Relaxed point defects in Hf5TaC4 (C2/m)

Each is one defect in a periodic cell, named by the atoms that it adds and removes. Nearby atoms may have rearranged, and its site needn't be the most stable one. Unless it was free, the lattice is the bulk crystal's, which may come from another functional.

N in place of one C atom (C23Hf30NTa6), relaxed in LDA:
60
Lattice="5.3681 -4.819 6.2231 5.3681 4.819 6.2231 -13.8465 0 -0.03" pbc="T T T"
Hf -9.467 0.003 1.072
C -7.334 0.002 1.559
Hf -5.169 0.001 2.148
Hf 1.75 -1.591 2.153
Hf 1.75 1.598 2.153
C -9.873 -1.598 2.54
C -9.873 1.605 2.54
C -2.943 0.001 2.568
Ta -7.699 -1.602 3.09
Ta -0.792 0.002 3.098
Ta -7.699 1.607 3.09
C -5.527 -1.605 3.645
N 1.391 0.004 3.625
C -5.527 1.608 3.645
Hf -10.221 0.004 4.04
Hf -3.298 -1.606 4.067
Hf -3.298 1.608 4.067
C -8.06 -3.21 4.62
C -1.118 -1.599 4.637
C -8.064 0.002 4.622
C -1.118 1.603 4.637
C -8.06 3.214 4.62
Hf -5.929 -3.212 5.109
Hf 1.023 -1.578 5.102
Hf -5.93 0.001 5.108
Hf 1.023 1.585 5.102
Hf -5.929 3.215 5.109
Hf -1.534 -3.209 6.211
Hf 5.366 -1.605 6.226
Hf -1.542 0.002 6.214
Hf 5.366 1.61 6.227
Hf -1.534 3.213 6.211
Hf 2.809 -3.21 7.319
Hf -4.103 -1.607 7.299
Hf 2.808 0.001 7.315
Hf -4.103 1.614 7.299
Hf 2.809 3.213 7.319
C 4.951 -3.215 7.799
C -1.966 -1.604 7.783
C 4.951 0.002 7.796
C -1.966 1.609 7.782
C 4.951 3.22 7.799
Hf 0.198 -1.607 8.367
Hf 7.118 0.003 8.374
Hf 0.198 1.609 8.367
C 2.423 -1.606 8.79
C -4.5 0.003 8.761
C 2.423 1.609 8.789
Ta 4.594 -1.603 9.329
Ta -2.329 0.002 9.312
Ta 4.594 1.608 9.329
C 6.766 -1.614 9.871
C -0.159 0.001 9.867
C 6.766 1.621 9.871
Hf -4.855 -1.604 10.262
Hf 2.07 0.001 10.287
Hf -4.855 1.611 10.262
C 4.244 0.002 10.862
Hf 6.384 0.003 11.34
Hf 10.728 0.003 12.441
